Relaxed structures: R-3m NaHoS2(10-14) on C2/m Al2O3(100)

2 cells of NaHoS2(10-14) on 4 of Al2O3(100), with [1-210] along [021]; the film is strained by +3.8% and +0.1% in the plane and −0.6% along its normal. The learned potential PET-MAD placed the film on the substrate, for up to three pairs of terminations. DFT then relaxed up to 6 Å on each side of the interface, with the rest of the substrate held and the rest of the film rigid, and the same atoms of each slab alone.

The interface (64 Al, 14 Ho, 14 Na, 96 O and 28 S atoms), relaxed in r2SCAN+rVV10:
216
Lattice="5.8057 5.6097 0 -5.8057 5.6097 0 0 0 56" pbc="T T F"
O -4.355 4.311 7.612
O -1.452 4.311 7.612
O 1.451 4.311 7.612
O 4.354 4.311 7.612
O -4.354 6.749 7.587
O -1.451 6.749 7.587
O 1.452 6.749 7.587
O 4.355 6.749 7.587
Al -2.903 5.534 7.846
Al 0 5.534 7.846
Al 2.903 5.534 7.846
Al 0 11.144 7.846
Al -1.451 2.719 8.426
Al 1.452 2.719 8.426
Al -1.451 8.329 8.426
Al 1.452 8.329 8.426
O 0.001 2.703 9.441
O -2.902 8.312 9.441
O 0.001 8.312 9.441
O 2.903 8.312 9.441
O -2.902 5.559 9.665
O 0.001 5.559 9.665
O 2.904 5.559 9.665
O 0.001 11.168 9.665
Al -4.354 5.522 10.631
Al -1.451 5.522 10.631
Al 1.452 5.522 10.631
Al 4.355 5.522 10.631
Al 0.001 2.798 11.322
Al -2.902 8.408 11.322
Al 0.001 8.408 11.322
Al 2.904 8.408 11.322
O -1.451 3.965 11.415
O 1.452 3.965 11.415
O -1.451 9.575 11.415
O 1.452 9.575 11.415
O -1.451 1.454 11.52
O 1.452 1.454 11.52
O -1.451 7.064 11.52
O 1.452 7.064 11.52
O 0 2.636 13.268
O -2.903 8.245 13.268
O 0 8.245 13.268
O 2.903 8.245 13.268
O 0 0.106 13.397
O -2.903 5.715 13.397
O 0 5.715 13.397
O 2.903 5.715 13.397
Al -4.354 6.894 13.438
Al -1.451 6.894 13.438
Al 1.451 6.894 13.438
Al 4.354 6.894 13.438
Al -2.903 4.162 14.207
Al 0 4.162 14.207
Al 2.903 4.162 14.207
Al 0 9.772 14.207
O -1.451 4.113 15.188
O 1.451 4.113 15.188
O -1.451 9.723 15.188
O 1.451 9.723 15.188
O -1.451 1.406 15.297
O 1.451 1.406 15.297
O -1.451 7.016 15.297
O 1.451 7.016 15.297
Al 0 1.357 16.279
Al -2.903 6.966 16.279
Al 0 6.966 16.279
Al 2.903 6.966 16.279
Al -4.354 4.235 17.047
Al -1.451 4.235 17.047
Al 1.451 4.235 17.047
Al 4.354 4.235 17.047
O -2.903 5.413 17.089
O 0 5.413 17.089
O 2.903 5.413 17.089
O 0 11.023 17.089
O -2.903 2.883 17.217
O 0 2.883 17.217
O 2.903 2.883 17.217
O 0 8.493 17.217
O -1.451 4.061 18.97
O 1.451 4.061 18.97
O -1.451 9.671 18.97
O 1.451 9.671 18.97
O -1.451 1.531 19.098
O 1.451 1.531 19.098
Al 0 2.709 19.14
O -1.451 7.141 19.098
O 1.451 7.141 19.098
Al -2.903 8.319 19.14
Al 0 8.319 19.14
Al 2.903 8.319 19.14
Al -4.354 5.587 19.908
Al -1.451 5.587 19.908
Al 1.451 5.587 19.908
Al 4.354 5.587 19.908
O -2.903 5.538 20.89
O 0 5.538 20.89
O 2.903 5.538 20.89
O 0 11.148 20.89
O -2.903 2.831 20.999
O 0 2.831 20.999
O 2.903 2.831 20.999
O 0 8.441 20.999
Al -1.451 2.782 21.981
Al 1.451 2.782 21.981
Al -1.451 8.392 21.981
Al 1.451 8.392 21.981
Al 0 0.05 22.749
Al -2.903 5.66 22.749
Al 0 5.66 22.749
Al 2.903 5.66 22.749
O -4.354 6.838 22.791
O -1.451 6.838 22.791
O 1.451 6.838 22.791
O 4.354 6.838 22.791
O -4.354 4.308 22.919
O -1.451 4.308 22.919
O 1.451 4.308 22.919
O 4.354 4.308 22.919
O -2.899 5.478 24.672
O 0.002 5.491 24.677
O 2.901 5.485 24.676
O 0 11.098 24.675
O -2.903 2.968 24.797
O 0 2.979 24.784
O 2.904 2.973 24.795
O 0.004 8.584 24.783
Al -1.452 4.141 24.87
Al 1.45 4.145 24.866
Al -1.448 9.751 24.861
Al 1.454 9.75 24.866
Al -0.001 1.425 25.568
Al -2.897 7.017 25.565
Al 0.007 7.033 25.576
Al 2.899 7.018 25.583
O -4.35 6.982 26.523
O -1.447 6.98 26.537
O 4.355 7.003 26.539
O 1.449 6.993 26.559
O 4.363 4.231 26.736
O 1.44 4.251 26.747
O -4.347 4.228 26.751
O -1.45 4.237 26.761
Al 2.906 4.228 27.734
Al -2.903 4.227 27.767
Al 0 4.213 27.774
Al 0.002 9.816 27.754
Al -4.352 7.011 28.344
Al -1.433 1.398 28.365
Al -1.466 7.032 28.357
Al 1.459 7.005 28.395
O 0.015 2.593 28.467
O -2.904 5.827 28.515
O 2.922 5.83 28.472
O -0.002 8.204 28.487
O -2.906 8.274 28.615
O 0.005 0.153 28.652
O -0.012 5.756 28.737
O 2.898 8.29 28.715
S -0.3 2.957 31.488
Na 2.779 2.968 31.499
Na 5.657 5.673 31.504
S 2.599 5.835 31.465
Ho -2.981 2.883 31.618
S -2.853 5.633 31.586
Ho -0.07 5.617 31.623
S 0.031 8.386 31.581
Na -0.071 2.863 34.298
Ho -2.979 5.706 34.299
Na 2.839 5.691 34.294
S -0.204 5.753 34.261
Ho -0.075 8.494 34.296
S 2.694 8.578 34.255
S -5.735 5.605 34.364
S -2.83 8.424 34.365
S -3.02 5.735 37.019
S -0.117 8.54 37.019
Ho 0.001 0.047 37.083
S 0.114 2.771 37.147
Na -2.903 2.851 37.082
Ho 2.903 2.852 37.083
S 3.017 5.576 37.147
Na -0.001 5.656 37.082
S -0.079 0.088 39.8
S 2.824 2.893 39.8
S -2.751 2.734 39.928
Ho 0.039 2.815 39.864
S 0.152 5.539 39.928
Na -2.865 5.619 39.864
Ho 2.941 5.62 39.864
Na 0.038 8.424 39.864
Ho -2.826 2.778 42.646
S -0.041 2.856 42.581
Na -5.73 5.582 42.645
Ho 0.077 5.583 42.646
S 2.862 5.661 42.581
Na -2.827 8.387 42.645
S -2.713 5.502 42.709
S 0.19 8.307 42.709
S -2.898 2.821 45.385
S 0.004 5.626 45.385
Na 0.115 2.774 45.472
S -5.557 5.504 45.454
Ho -2.757 5.547 45.467
Na 3.018 5.579 45.472
S -2.654 8.308 45.454
Ho 0.145 8.352 45.467
Ho -5.705 5.63 48.084
Ho -2.802 8.434 48.084
S -2.909 5.665 48.186
S -0.006 8.47 48.186
Na -2.699 2.728 48.253
Na 0.204 5.533 48.253
S 0.322 2.674 48.355
S 3.225 5.479 48.355

The strained slab of R-3m NaHoS2(10-14) alone (14 Ho, 14 Na and 28 S atoms), relaxed in r2SCAN+rVV10:
56
Lattice="5.8057 5.6097 0 -5.8057 5.6097 0 0 0 30.24" pbc="T T F"
Na 2.751 2.918 6.748
S -0.268 2.987 6.662
Na 5.648 5.724 6.748
S 2.636 5.792 6.662
S -2.824 5.586 6.827
S 0.078 8.39 6.827
Ho -0.039 5.635 6.941
Ho 2.863 8.441 6.941
Na -0.036 2.863 9.524
Ho -2.971 5.702 9.535
Na 2.868 5.668 9.523
S -0.183 5.754 9.542
Ho -0.068 8.506 9.536
S 2.72 8.559 9.541
S -5.721 5.61 9.618
S -2.818 8.415 9.618
Ho 0.005 0.053 12.339
Na -2.899 2.857 12.339
Ho 2.908 2.858 12.339
S -3.016 5.741 12.275
Na 0.004 5.662 12.339
S -0.113 8.546 12.275
S 0.118 2.777 12.403
S 3.021 5.582 12.403
S -0.075 0.094 15.056
Ho 0.043 2.821 15.121
S 2.828 2.899 15.056
Na -2.861 5.625 15.12
Ho 2.946 5.626 15.121
Na 0.042 8.43 15.12
S -2.747 2.741 15.184
S 0.156 5.546 15.184
S -0.037 2.863 17.838
S 2.866 5.667 17.838
Ho -2.822 2.784 17.902
Na -5.726 5.588 17.902
Ho 0.081 5.589 17.902
Na -2.823 8.393 17.902
S -2.708 5.509 17.966
S 0.194 8.314 17.966
S -2.894 2.827 20.642
S 0.009 5.632 20.642
Na 0.12 2.78 20.728
S -5.552 5.51 20.711
Ho -2.753 5.553 20.723
Na 3.022 5.585 20.728
S -2.649 8.315 20.711
Ho 0.15 8.358 20.723
Ho -5.701 5.636 23.34
Ho -2.798 8.441 23.34
S -2.904 5.671 23.442
S -0.002 8.476 23.442
Na -2.694 2.734 23.509
Na 0.209 5.539 23.509
S 0.327 2.681 23.612
S 3.229 5.486 23.612
